Relaxed crystal structures

Nb6Si2O11 (P-3m1), relaxed in r2SCAN:
{"group": "P-3m1", "cell": {"a": 6.025, "c": 6.897}, "sites": [["Nb", "6i", 0.8479, 0.1521, 0.1632], ["Si", "2d", "2/3", "1/3", 0.5909], ["O", "3e", 0.5, 0, 0], ["O", "6i", 0.1845, 0.8155, 0.3369], ["O", "2d", "2/3", "1/3", 0.3504]]}

Nb7Si2O11 (P-3m1), relaxed in r2SCAN:
{"group": "P-3m1", "cell": {"a": 6.124, "c": 6.935}, "sites": [["Nb", "6i", 0.8459, 0.1541, 0.1614], ["Nb", "1b", 0, 0, 0.5], ["Si", "2d", "2/3", "1/3", 0.5839], ["O", "3e", 0.5, 0, 0], ["O", "6i", 0.1874, 0.8126, 0.3424], ["O", "2d", "2/3", "1/3", 0.3476]]}

Al3Nb6O11 (P-3m1), relaxed in r2SCAN:
{"group": "P-3m1", "cell": {"a": 5.88, "c": 7.487}, "sites": [["Nb", "6i", 0.8451, 0.1549, 0.1527], ["Al", "1b", 0, 0, 0.5], ["Al", "2d", "2/3", "1/3", 0.57], ["O", "3e", 0.5, 0, 0], ["O", "6i", 0.1617, 0.8383, 0.3554], ["O", "2d", "2/3", "1/3", 0.334]]}

Al2Nb7O11 (P-3m1), relaxed in r2SCAN:
{"group": "P-3m1", "cell": {"a": 6.143, "c": 6.998}, "sites": [["Nb", "6i", 0.8456, 0.1544, 0.1594], ["Nb", "1b", 0, 0, 0.5], ["Al", "2d", "2/3", "1/3", 0.5816], ["O", "3e", 0.5, 0, 0], ["O", "6i", 0.1769, 0.8231, 0.3379], ["O", "2d", "2/3", "1/3", 0.3296]]}

Nb7Si2O11 (P-3m1), relaxed in PBEsol:
{"group": "P-3m1", "cell": {"a": 6.084, "c": 6.924}, "sites": [["Nb", "6i", 0.8447, 0.1553, 0.161], ["Nb", "1b", 0, 0, 0.5], ["Si", "2d", "2/3", "1/3", 0.5851], ["O", "3e", 0.5, 0, 0], ["O", "6i", 0.1855, 0.8145, 0.3412], ["O", "2d", "2/3", "1/3", 0.348]]}
